Relaxed structures: I41/amd ZrSiO4(110) on P42/mnm TiO2(100)

1 cell of ZrSiO4(110) on 2 of TiO2(100), with [1-11] along [01-1]; the film is strained by −1.2% and −1.8% in the plane and +1.9% along its normal. The learned potential PET-MAD placed the film on the substrate, for up to three pairs of terminations. DFT then relaxed up to 6 Å on each side of the interface, with the rest of the substrate held and the rest of the film rigid, and the same atoms of each slab alone.

The interface (64 O, 8 Si, 16 Ti and 8 Zr atoms), relaxed in r2SCAN+rVV10:
96
Lattice="2.9574 4.5875 0 -2.9574 4.5875 0 0 0 50.4" pbc="T T F"
O -0.002 1.715 6.712
O -0.002 6.302 6.712
Ti -1.482 6.798 7.687
Ti 1.475 6.798 7.687
O 0.003 3.413 8.469
O 0.003 8 8.469
O -1.478 5.592 9.055
O 1.48 5.592 9.055
Ti -0.01 4.555 9.929
Ti -0.01 9.142 9.929
O -1.479 3.74 10.824
O 1.478 3.74 10.824
O 0.001 1.45 11.338
O 0.001 6.037 11.338
Ti -1.479 2.294 12.242
Ti 1.479 2.294 12.242
O 0 3.192 13.14
O 0 7.779 13.14
O -1.479 5.485 13.638
O 1.479 5.485 13.638
Ti 0 0 14.536
Ti 0 4.588 14.536
O -1.479 3.689 15.434
O 1.479 3.689 15.434
O 0 1.396 15.932
O 0 5.983 15.932
Ti -1.479 2.294 16.83
Ti 1.479 2.294 16.83
O 0 3.192 17.728
O 0 7.779 17.728
O -1.479 5.485 18.225
O 1.479 5.485 18.225
Ti 0 0 19.123
Ti 0 4.588 19.123
O 1.475 3.689 20.016
O -1.475 3.726 20.051
O -0.036 1.395 20.539
O 0.035 6.028 20.463
Ti -1.42 2.39 21.45
Ti -1.442 6.769 21.378
O -0.024 7.777 22.314
O 0.008 3.106 22.416
O -1.375 5.316 22.598
O 1.298 5.564 22.865
Ti 2.739 4.649 23.472
Ti -0.193 4.609 23.936
O 1.586 3.759 24.588
O -2.046 5.172 24.846
O -0.65 3.059 25.11
O 0.18 6.012 25.229
Zr 1.239 2.262 26.074
Si 1.245 6.895 26.08
O 0.177 7.749 26.93
O -0.664 1.479 26.979
O 0.813 3.747 27.569
O -1.302 5.461 27.635
Si -0.24 4.58 28.471
Zr 2.715 4.586 28.462
O -1.302 3.715 29.329
O 0.825 5.42 29.349
O 0.178 1.425 29.981
O -0.661 7.726 29.967
Si 1.239 2.286 30.845
Zr 1.239 6.874 30.844
O 0.171 3.124 31.722
O -0.651 6.029 31.719
O -2.13 3.736 32.348
O 1.649 5.418 32.346
Zr -0.239 4.581 33.223
Si 2.717 4.578 33.223
O 1.662 3.72 34.097
O -2.144 5.441 34.094
O -0.664 3.148 34.735
O 0.185 6.014 34.732
Zr 1.239 2.286 35.606
Si 1.239 6.873 35.606
O -0.651 1.442 36.48
O 0.171 7.712 36.484
O 0.827 3.736 37.11
O -1.308 5.418 37.108
Si -0.241 4.578 37.985
Zr 2.718 4.581 37.985
O -1.3 3.73 38.862
O 0.818 5.431 38.861
O 0.177 1.44 39.484
O -0.656 7.722 39.485
Si 1.239 2.287 40.346
Zr 1.239 6.875 40.378
O 0.185 3.172 41.203
O -0.664 5.989 41.204
O -2.228 3.62 41.935
O 1.75 5.543 41.939
Zr -0.238 4.581 42.645
Si 2.719 4.58 42.895
O 1.426 3.966 43.694
O -1.905 5.191 43.697

The strained slab of I41/amd ZrSiO4(110) alone (32 O, 8 Si and 8 Zr atoms), relaxed in r2SCAN+rVV10:
48
Lattice="2.9574 4.5875 0 -2.9574 4.5875 0 0 0 32" pbc="T T F"
O -0.42 2.937 6.73
O -0.038 6.269 6.729
Si 1.25 6.896 7.524
Zr 1.25 2.309 7.76
O -0.735 1.35 8.478
O 0.277 7.854 8.479
O 0.83 3.72 9.213
O -1.288 5.484 9.212
Zr 2.728 4.602 10.039
Si -0.229 4.603 10.067
O -1.289 3.751 10.93
O 0.832 5.455 10.928
O 0.191 1.458 11.552
O -0.649 7.749 11.555
Si 1.25 2.308 12.43
Zr 1.25 6.896 12.43
O 0.181 3.147 13.308
O -0.641 6.051 13.304
O -2.12 3.758 13.934
O 1.659 5.441 13.932
Zr -0.229 4.604 14.809
Si 2.727 4.601 14.809
O 1.672 3.742 15.682
O -2.133 5.464 15.68
O -0.653 3.17 16.321
O 0.195 6.037 16.318
Zr 1.25 2.309 17.192
Si 1.25 6.896 17.192
O -0.641 1.464 18.066
O 0.181 7.734 18.07
O 0.838 3.758 18.695
O -1.298 5.441 18.693
Si -0.23 4.601 19.571
Zr 2.729 4.604 19.571
O -1.29 3.753 20.448
O 0.828 5.453 20.447
O 0.187 1.462 21.07
O -0.645 7.745 21.07
Si 1.25 2.309 21.931
Zr 1.25 6.897 21.964
O 0.195 3.194 22.789
O -0.654 6.012 22.79
O -2.218 3.643 23.521
O 1.76 5.566 23.525
Zr -0.228 4.604 24.231
Si 2.729 4.603 24.481
O 1.437 3.989 25.28
O -1.894 5.213 25.283
